Relaxed structures from a DFT study of a free-standing (101) film of 4 cation layers cut from anatase (I41/amd) TiO2; 2×1 cell, with 4 HF taken up on each face per 39 Å² cell

They can include metastable forms, forms that only their symmetry keeps from distorting, and reference structures, such as a clean host or a free molecule. Many lattices were held, and may come from another functional. Learned potentials proposed many of the starting structures, and made any amorphous part.

A film (8 F, 8 H, 32 O and 16 Ti atoms), relaxed in r2SCAN+rVV10:
64
Lattice="7.5494 0 0 1.8873 5.1251 0 0 0 32.9" pbc="T T F"
O 3.83 0.204 6.998
H 3.881 1.499 7.326
H 4.897 4.955 7.354
H 6.429 4.933 7.527
F 3.959 2.494 7.639
F 1.881 0.045 8.975
F 7.551 5.056 8.992
H 3.832 2.613 9.084
O 3.783 2.818 10.08
F 7.527 2.776 10.111
Ti 3.765 4.653 10.694
Ti 7.55 4.69 10.754
O 5.655 5.021 10.931
O 1.885 4.998 10.959
O 5.663 1.328 11.544
O 1.876 1.364 11.552
Ti 3.754 1.715 11.703
Ti 7.561 1.694 11.755
O 3.775 3.569 12.387
O 7.535 3.56 12.389
O 3.776 1.421 13.587
O 7.54 1.415 13.593
Ti 3.774 3.281 14.256
Ti 7.538 3.3 14.28
O 1.882 3.65 14.45
O 5.655 3.65 14.454
O 3.769 5.115 15.044
O 7.544 5.11 15.047
Ti 7.55 0.339 15.231
Ti 3.763 0.361 15.225
O 3.765 2.214 15.913
O 7.542 2.214 15.91
O 3.77 0.059 17.104
O 7.543 0.06 17.105
Ti 3.772 1.911 17.792
Ti 7.535 1.935 17.784
O 1.879 2.29 17.968
O 5.653 2.283 17.974
O 3.767 3.747 18.568
O 7.541 3.749 18.562
Ti 1.884 4.1 18.736
Ti 5.649 4.114 18.764
O 3.753 0.852 19.43
O 7.546 0.861 19.423
O 1.878 3.841 20.628
O 5.659 3.829 20.631
Ti 3.775 0.557 21.31
Ti 7.518 0.582 21.26
O 1.869 0.947 21.474
O 5.655 0.909 21.466
O 3.764 2.381 22.079
O 7.533 2.401 22.064
Ti 1.871 2.71 22.261
Ti 5.654 2.739 22.335
F 1.905 4.628 22.906
O 5.62 4.581 22.941
H 5.416 4.837 23.9
F 5.637 2.189 24.037
F 1.872 2.364 24.025
F 4.996 5.077 25.301
H 2.953 2.956 25.367
H 4.431 4.258 25.574
H 4.324 2.37 25.703
O 3.749 3.12 25.902

A film (8 F, 8 H, 32 O and 16 Ti atoms), relaxed in r2SCAN+rVV10:
64
Lattice="7.5494 0 0 1.8873 5.1251 0 0 0 32.7" pbc="T T F"
O 5.707 4.3 6.993
H 5.134 5.052 7.197
H 5.022 3.165 7.318
H 6.504 4.46 7.526
F 4.453 2.346 7.589
F 1.935 0.105 8.859
F 7.586 5.056 8.868
H 4.038 2.585 8.99
O 3.837 2.839 9.951
F 7.556 2.791 9.986
Ti 3.805 4.68 10.563
Ti 7.587 4.71 10.633
O 1.925 5.018 10.831
O 5.695 5.037 10.815
O 5.703 1.349 11.419
O 1.916 1.385 11.43
Ti 3.796 1.741 11.581
Ti 7.603 1.713 11.631
O 3.801 3.587 12.264
O 7.582 3.577 12.267
O 3.821 1.438 13.461
O 7.576 1.431 13.471
Ti 3.813 3.299 14.138
Ti 7.576 3.316 14.16
O 1.92 3.668 14.331
O 5.695 3.666 14.327
O 1.921 0.008 14.92
O 5.696 0.002 14.925
Ti 3.802 0.388 15.093
Ti 7.59 0.358 15.105
O 3.799 2.227 15.791
O 7.588 2.228 15.792
O 0.033 0.071 16.986
O 3.812 0.068 16.972
Ti 3.816 1.915 17.689
Ti 7.572 1.946 17.667
O 5.696 2.295 17.838
O 1.919 2.296 17.858
O 3.807 3.761 18.428
O 7.584 3.758 18.45
Ti 1.93 4.113 18.601
Ti 5.691 4.144 18.615
O 3.809 0.85 19.306
O 7.573 0.866 19.308
O 1.955 3.842 20.511
O 5.668 3.805 20.483
Ti 7.537 0.606 21.149
Ti 3.834 0.524 21.242
O 5.695 0.897 21.354
O 1.916 0.955 21.354
O 7.576 2.421 21.92
O 3.819 2.381 22.009
Ti 1.928 2.714 22.084
Ti 5.685 2.839 22.181
F 1.89 4.628 22.797
O 5.691 4.581 22.803
F 5.799 2.214 23.947
F 1.884 2.332 23.903
H 6.204 4.94 24.115
H 5.265 0.995 24.687
O 4.795 0.156 24.976
H 1.248 3.041 24.999
H 7.358 4.594 25.262
F 8.349 3.527 25.707

A film (8 F, 8 H, 32 O and 16 Ti atoms), relaxed in r2SCAN+rVV10:
64
Lattice="7.5494 0 0 1.8873 5.1251 0 0 0 32.8" pbc="T T F"
F 8.64 3.868 6.991
H 2.109 2.827 7.438
O 2.792 2.147 7.722
H 8.206 4.369 7.699
H 2.326 1.306 8.01
H 3.269 2.489 8.584
F 1.787 0.086 8.747
F 7.591 5.1 8.793
O 3.782 2.849 9.892
F 7.582 2.803 9.895
Ti 3.787 4.59 10.513
Ti 7.544 4.716 10.611
O 5.654 5.049 10.686
O 1.898 5.009 10.774
O 5.67 1.349 11.342
O 1.891 1.408 11.339
Ti 7.598 1.699 11.543
Ti 3.751 1.781 11.453
O 3.805 3.625 12.211
O 7.519 3.588 12.183
O 7.564 1.44 13.385
O 3.776 1.456 13.388
Ti 3.783 3.288 14.081
Ti 7.544 3.318 14.092
O 1.89 3.673 14.243
O 5.667 3.669 14.265
O 5.667 0.011 14.834
O 1.891 0.01 14.857
Ti 3.77 0.391 15.002
Ti 7.563 0.36 15.026
O 3.774 2.238 15.721
O 7.554 2.236 15.708
O 3.788 0.08 16.902
O 7.545 0.078 16.9
Ti 3.784 1.921 17.601
Ti 7.545 1.948 17.588
O 1.89 2.303 17.769
O 5.665 2.3 17.772
O 3.778 3.768 18.359
O 7.552 3.763 18.365
Ti 1.897 4.115 18.531
Ti 5.659 4.136 18.549
O 3.77 0.87 19.231
O 7.557 0.874 19.22
O 5.657 3.845 20.426
O 1.9 3.853 20.422
Ti 3.793 0.567 21.115
Ti 7.535 0.593 21.059
O 5.671 0.922 21.261
O 1.883 0.957 21.271
O 7.55 2.416 21.848
O 3.779 2.391 21.883
Ti 1.885 2.722 22.057
Ti 5.669 2.759 22.115
F 1.908 4.637 22.702
O 5.652 4.593 22.736
H 5.605 4.796 23.733
F 5.668 2.243 23.834
F 1.878 2.359 23.819
F 5.479 4.92 25.174
H 3.004 2.481 25.282
H 4.537 2.46 25.448
H 3.668 0.791 25.483
O 3.718 2.086 25.809
